Relaxed crystal structures

ZrCl3 (P63/mcm), relaxed in r2SCAN+D4:
{"group": "P6_3/mcm", "cell": {"a": 6.445, "c": 6.031}, "sites": [["Zr", "2b", 0, 0, 0], ["Cl", "6g", 0.3185, 0, 0.25]]}

ZrCl3 (C2/m), relaxed in r2SCAN+D4:
{"group": "C2/m", "cell": {"a": 6.376, "b": 10.63, "c": 6.447, "beta": 107.03}, "sites": [["Zr", "4g", 0, 0.1426, 0], ["Cl", "4i", 0.2453, 0, 0.272], ["Cl", "8j", 0.2497, 0.3257, 0.2296]]}

ZrCl3 (P63/m), relaxed in r2SCAN+D4:
{"group": "P6_3/m", "cell": {"a": 8.93, "c": 3.226}, "sites": [["Zr", "2c", "1/3", "2/3", 0.25], ["Cl", "6h", 0.4263, 0.2864, 0.25]]}

ScCl3 (P63/m), relaxed in r2SCAN+D4:
{"group": "P6_3/m", "cell": {"a": 8.624, "c": 3.353}, "sites": [["Sc", "2c", "1/3", "2/3", 0.25], ["Cl", "6h", 0.4291, 0.2837, 0.25]]}

ZrCl3 (Cmcm), relaxed in r2SCAN+D4:
{"group": "Cmcm", "cell": {"a": 3.231, "b": 11.994, "c": 10.234}, "sites": [["Zr", "4c", 0, 0.2825, 0.25], ["Cl", "4c", 0, 0.6185, 0.25], ["Cl", "8f", 0, 0.1333, 0.5846]]}

ZrCl3 (Cmcm), relaxed in r2SCAN+D4:
{"group": "Cmcm", "cell": {"a": 3.348, "b": 12.115, "c": 9.742}, "sites": [["Zr", "4c", 0, 0.2743, 0.25], ["Cl", "4c", 0, 0.6138, 0.25], ["Cl", "8f", 0, 0.1363, 0.5849]]}

ZrCl3 (Pnma), relaxed in r2SCAN+D4:
{"group": "Pnma", "cell": {"a": 6.304, "b": 10.131, "c": 5.909}, "sites": [["Zr", "4c", 0.3719, 0.25, 0.0759], ["Cl", "4c", 0.5387, 0.25, 0.6766], ["Cl", "8d", 0.1692, 0.0877, 0.3259]]}

LuCl3 (Pnma), relaxed in r2SCAN+D4:
{"group": "Pnma", "cell": {"a": 6.629, "b": 9.609, "c": 5.973}, "sites": [["Lu", "4c", 0.3775, 0.25, 0.0647], ["Cl", "4c", 0.5471, 0.25, 0.6731], ["Cl", "8d", 0.1615, 0.0786, 0.3132]]}

ZrCl3 (P21/m), relaxed in r2SCAN+D4:
{"group": "P2_1/m", "cell": {"a": 6.509, "b": 10.201, "c": 6.213, "beta": 105.32}, "sites": [["Zr", "2e", 0.16, 0.25, 0.5644], ["Zr", "2e", 0.6214, 0.25, 0.5652], ["Cl", "2e", 0.3064, 0.25, 0.2291], ["Cl", "2e", 0.8107, 0.25, 0.2476], ["Cl", "4f", 0.4343, 0.4195, 0.7373], ["Cl", "4f", 0.9316, 0.4105, 0.728]]}

ZrCl3 (Pmmn), relaxed in r2SCAN+D4:
{"group": "Pmmn", "origin": 2, "cell": {"a": 5.078, "b": 11.59, "c": 6.948}, "sites": [["Zr", "2a", 0.25, 0.25, 0.0923], ["Zr", "2a", 0.25, 0.25, 0.6508], ["Cl", "2b", 0.25, 0.75, 0.372], ["Cl", "2b", 0.25, 0.75, 0.8844], ["Cl", "4e", 0.25, 0.0796, 0.8714], ["Cl", "4e", 0.25, 0.1022, 0.3718]]}

ZrCl3 (R-3c), relaxed in r2SCAN+D4:
{"group": "R-3c", "cell": {"a": 6.304, "c": 17.592}, "sites": [["Zr", "6b", 0, 0, 0], ["Cl", "18e", 0.66, 0, 0.25]]}

ZrCl3 (P-1), relaxed in r2SCAN+D4:
{"group": "P-1", "cell": {"a": 6.51, "b": 10.696, "c": 6.211, "alpha": 94.65, "beta": 105.35, "gamma": 72.42}, "sites": [["Zr", "2i", 0.0363, 0.2497, 0.5649], ["Zr", "2i", 0.4967, 0.2507, 0.5652], ["Cl", "2i", 0.1819, 0.2502, 0.2292], ["Cl", "2i", 0.6865, 0.2497, 0.2477], ["Cl", "2i", 0.2257, 0.4193, 0.7393], ["Cl", "2i", 0.395, 0.0804, 0.737], ["Cl", "2i", 0.7279, 0.4112, 0.7269], ["Cl", "2i", 0.8869, 0.0899, 0.7286]]}

ZrCl3 (P-1), relaxed in r2SCAN+rVV10:
{"group": "P-1", "cell": {"a": 6.51, "b": 10.481, "c": 6.12, "alpha": 94.8, "beta": 105.56, "gamma": 72.03}, "sites": [["Zr", "2i", 0.035, 0.2495, 0.5601], ["Zr", "2i", 0.4955, 0.2508, 0.5604], ["Cl", "2i", 0.1796, 0.2501, 0.2194], ["Cl", "2i", 0.6841, 0.2498, 0.2382], ["Cl", "2i", 0.2238, 0.4224, 0.7395], ["Cl", "2i", 0.3966, 0.0774, 0.737], ["Cl", "2i", 0.7261, 0.4144, 0.7265], ["Cl", "2i", 0.8882, 0.0867, 0.7282]]}
